Relaxed crystal structures

PuNi (Cmcm), relaxed in r2SCAN:
{"group": "Cmcm", "cell": {"a": 3.66, "b": 11.001, "c": 3.897}, "sites": [["Pu", "4c", 0, 0.1458, 0.25], ["Ni", "4c", 0, 0.4326, 0.25]]}
